Relaxed crystal structures

Hf3SnO (Cmcm), relaxed in r2SCAN:
{"group": "Cmcm", "cell": {"a": 3.386, "b": 11.421, "c": 9.017}, "sites": [["Hf", "4c", 0, 0.0371, 0.25], ["Hf", "8f", 0, 0.3681, 0.0389], ["Sn", "4c", 0, 0.7458, 0.25], ["O", "4a", 0, 0, 0]]}

Hf3PbO (Cmcm), relaxed in r2SCAN:
{"group": "Cmcm", "cell": {"a": 3.301, "b": 11.594, "c": 9.43}, "sites": [["Hf", "4c", 0, 0.0299, 0.25], ["Hf", "8f", 0, 0.3725, 0.0261], ["Pb", "4c", 0, 0.7513, 0.25], ["O", "4a", 0, 0, 0]]}

Ti3PbO (Cmcm), relaxed in r2SCAN:
{"group": "Cmcm", "cell": {"a": 3.366, "b": 11.263, "c": 8.237}, "sites": [["Ti", "4c", 0, 0.0336, 0.25], ["Ti", "8f", 0, 0.3906, 0.0436], ["Pb", "4c", 0, 0.7451, 0.25], ["O", "4a", 0, 0, 0]]}

Ti3PbO (Cmcm), relaxed in revTPSS:
{"group": "Cmcm", "cell": {"a": 3.213, "b": 11.336, "c": 8.372}, "sites": [["Ti", "4c", 0, 0.0285, 0.25], ["Ti", "8f", 0, 0.3867, 0.0367], ["Pb", "4c", 0, 0.7444, 0.25], ["O", "4a", 0, 0, 0]]}
